Relaxed crystal structures

CmNiOs (Imma), relaxed in r2SCAN:
{"group": "Imma", "cell": {"a": 5.07, "b": 5.253, "c": 7.616}, "sites": [["Cm", "4e", 0, 0.25, 0.6213], ["Ni", "4a", 0, 0, 0], ["Os", "4c", 0.25, 0.25, 0.25]]}

TaCoNi (Imma), relaxed in PBE:
{"group": "Imma", "cell": {"a": 4.808, "b": 4.724, "c": 6.761}, "sites": [["Ta", "4e", 0, 0.25, 0.6262], ["Ni", "4a", 0, 0, 0], ["Co", "4c", 0.25, 0.25, 0.25]]}

WNiIr (Ama2), relaxed in r2SCAN:
{"group": "Ama2", "cell": {"a": 4.334, "b": 4.671, "c": 7.986}, "sites": [["W", "4b", 0.25, 0.1834, 0], ["Ni", "4b", 0.25, 0.165, 0.3322], ["Ir", "4b", 0.25, 0.1781, 0.6723]]}

NiIrBe (I4mm), relaxed in r2SCAN:
{"group": "I4mm", "cell": {"a": 2.713, "c": 8.8}, "sites": [["Be", "2a", 0, 0, 0], ["Ir", "2a", 0, 0, 0.3436], ["Ni", "2a", 0, 0, 0.6443]]}

WNiIr (P21/m), relaxed in r2SCAN:
{"group": "P2_1/m", "cell": {"a": 5.422, "b": 4.295, "c": 7.076, "beta": 100.85}, "sites": [["W", "2e", 0.1175, 0.25, 0.945], ["Ni", "2e", 0.6026, 0.25, 0.9495], ["W", "2e", 0.4542, 0.25, 0.2754], ["Ni", "2e", 0.9465, 0.25, 0.2817], ["Ir", "2e", 0.7825, 0.25, 0.6243], ["Ir", "2e", 0.2691, 0.25, 0.6151]]}

WNiIr (P21/m), relaxed in r2SCAN:
{"group": "P2_1/m", "cell": {"a": 4.642, "b": 4.341, "c": 4.625, "beta": 119.66}, "sites": [["W", "2e", 0.1849, 0.25, 0.1867], ["Ni", "2e", 0.4996, 0.25, 0.8482], ["Ir", "2e", 0.8257, 0.25, 0.4964]]}

ReNiIr (P21/m), relaxed in r2SCAN:
{"group": "P2_1/m", "cell": {"a": 4.589, "b": 4.311, "c": 4.573, "beta": 119.82}, "sites": [["Re", "2e", 0.177, 0.25, 0.1679], ["Ni", "2e", 0.5055, 0.25, 0.8342], ["Ir", "2e", 0.8234, 0.25, 0.4868]]}

TaNiIr (P21/m), relaxed in r2SCAN:
{"group": "P2_1/m", "cell": {"a": 4.844, "b": 4.494, "c": 4.615, "beta": 120.95}, "sites": [["Ta", "2e", 0.2271, 0.25, 0.2183], ["Ni", "2e", 0.5036, 0.25, 0.8615], ["Ir", "2e", 0.8509, 0.25, 0.534]]}
